Relaxed point defects in Y2SiO5 (C2/c)

Each is one defect in a periodic cell, named by the atoms that it adds and removes. Nearby atoms may have rearranged, and its site needn't be the most stable one. Unless it was free, the lattice is the bulk crystal's, which may come from another functional.

Ba in place of one Y atom (BaO60Si12Y23, charge +2, atomic moments summing to 0.8 μB), loosely relaxed in r2SCAN:
96
Lattice="-5.5571 0 8.8217 -7.2155 10.1085 -0.0011 -7.2155 -10.1085 -0.0011" pbc="T T T"
Y -7.911 -8.428 0.338
Y -8.089 -1.643 0.317
Y -7.876 5.032 0.278
O -3.186 3.736 0.494
O -3.321 -2.818 0.582
O -10.092 0.417 0.793
O -8.068 -4 0.938
O -7.938 2.777 0.897
O -8.14 9.449 1.092
O -6.684 -6.703 1.233
O -6.677 -0.074 1.22
O -6.679 6.784 1.247
O -12.425 -0.824 1.387
Y -3.091 -0.761 1.448
Y -10.067 2.592 1.422
O -5.251 -4.373 1.545
Y -10.183 -4.291 1.513
O -9.848 4.866 1.523
O -5.167 2.292 1.553
O -9.994 -2.006 1.707
Si -3.634 2.759 1.709
Si -10.901 6.118 1.653
Si -10.856 -0.613 1.779
O -2.599 1.475 1.782
Si -13.398 2.8 2.645
Si -6.329 -0.63 2.712
O -14.313 1.428 2.717
Si -6.316 6.178 2.716
O -7.216 4.812 2.804
O -11.967 -4.243 2.925
Y -7.055 -4.16 2.934
O -7.315 -1.93 2.878
O -4.767 -1.05 2.943
Y -14.052 -0.804 2.898
O -11.844 2.509 2.853
Y -6.93 2.562 2.942
O -10.478 -6.548 3.091
O -10.516 6.632 3.159
O -10.678 -0.12 3.317
O -9.073 2.695 3.474
O -9.15 -4.045 3.576
O -14.066 -2.867 3.836
O -6.755 0.484 3.818
O -14.076 3.747 3.831
O -9.333 9.291 3.907
Y -8.817 -7.815 3.995
Y -9.341 -1.786 4.129
Y -9.205 4.939 4.05
O -10.052 -9.952 4.499
Y -10.62 1.717 4.701
Y -10.789 -4.925 4.784
Y -11.122 7.911 4.804
O -5.892 -3.768 4.98
O -13.187 -0.501 4.953
O -5.909 2.839 5.009
O -10.796 3.989 5.25
O -10.93 -2.701 5.347
O -15.048 1.211 5.599
O -9.544 -6.657 5.727
O -9.371 -0.02 5.713
O -9.505 6.506 5.69
Y -12.894 4.15 5.847
Y -13.086 -2.542 5.891
O -12.557 1.92 5.937
O -8.009 4.195 5.888
O -12.773 -4.8 6.014
O -8.16 -2.556 5.97
O -5.738 -1.408 5.956
Si -13.595 0.661 6.01
Y -6.136 0.784 5.956
Si -13.653 -6.18 6.115
Si -6.594 -2.808 6.134
Si -16.418 -2.857 7.112
O -17.624 -1.746 7.068
Si -9.094 -6.025 7.191
O -10.088 -4.712 7.245
O -14.938 -2.209 7.246
Si -9.183 0.626 7.187
O -10.115 1.948 7.192
O -14.721 4.403 7.212
Y -9.775 4.196 7.316
Y -9.955 -2.482 7.393
Ba -16.813 0.73 7.368
O -13.419 0.12 7.539
O -7.646 1.011 7.475
O -13.287 -6.738 7.597
O -13.345 6.778 7.594
O -12.171 -9.54 7.784
O -12.09 -2.676 7.921
O -11.919 4.027 7.858
O -16.677 -3.909 8.316
O -9.693 -0.392 8.346
O -16.743 3.104 8.394
Y -12.075 -4.996 8.517
Y -12.038 1.701 8.509
Y -12.187 8.492 8.503
